Relaxed point defects in Pt3In2P2 (R-3m)

Each is one defect in a periodic cell, named by the atoms that it adds and removes. Nearby atoms may have rearranged, and its site needn't be the most stable one. Unless it was free, the lattice is the bulk crystal's, which may come from another functional.

One In vacancy (In15P16Pt24), relaxed in r2SCAN+rVV10:
55
Lattice="-5.7093 3.2963 8.9906 -5.7093 -3.2963 -8.9906 0 0 26.9717" pbc="T T T"
Pt -4.372 -0.926 -2.226
P -2.827 -1.575 -0.567
In -5.741 -0.018 0.025
Pt -4.297 0.82 2.236
Pt -5.732 -1.656 2.291
Pt -7.128 0.841 2.33
Pt -1.416 0.778 2.287
P -5.684 0.001 3.998
In -2.872 1.618 4.494
P -2.867 -1.625 4.99
P -8.646 -1.568 5.069
Pt -8.51 0.047 6.804
In -5.728 -0.012 6.791
Pt -2.851 -0.015 6.752
In -0.029 -0.01 7.005
P -2.899 1.627 8.437
P -5.66 0.06 9.555
Pt -4.903 2.218 9.607
Pt -4.326 -0.952 11.214
Pt -7.123 -0.754 11.174
In -8.565 1.626 11.187
In -2.808 1.606 11.403
P -5.667 2.483 11.875
P -8.454 -1.679 12.909
In -5.688 0.14 13.359
Pt -5.588 -1.576 15.594
Pt -7.127 0.84 15.649
Pt -9.987 0.801 15.687
Pt -1.473 0.821 15.669
Pt -4.318 0.878 15.757
P -0.024 -0.01 17.346
P -5.757 -0.069 17.373
In -8.564 1.612 17.953
In -2.873 1.617 17.98
P -5.706 3.271 18.613
Pt -8.507 -0.053 20.217
In -5.713 -0.013 20.248
Pt -2.79 -0.004 20.202
Pt -7.177 2.446 20.239
Pt -4.262 2.431 20.291
Pt -4.28 -2.331 20.365
P -8.621 1.588 21.928
In -5.731 3.258 22.475
In -2.744 -1.559 22.6
P -5.733 -0.079 23.021
P -0.726 -0.37 24.085
In -2.915 1.668 24.556
Pt -7.211 -0.802 24.733
In -8.573 1.639 24.702
Pt -5.712 1.6 24.711
Pt -1.337 0.159 26.352
P -2.851 1.599 27.522
P -8.6 1.573 27.577
In -5.704 3.266 28.955
Pt -4.328 2.459 33.673
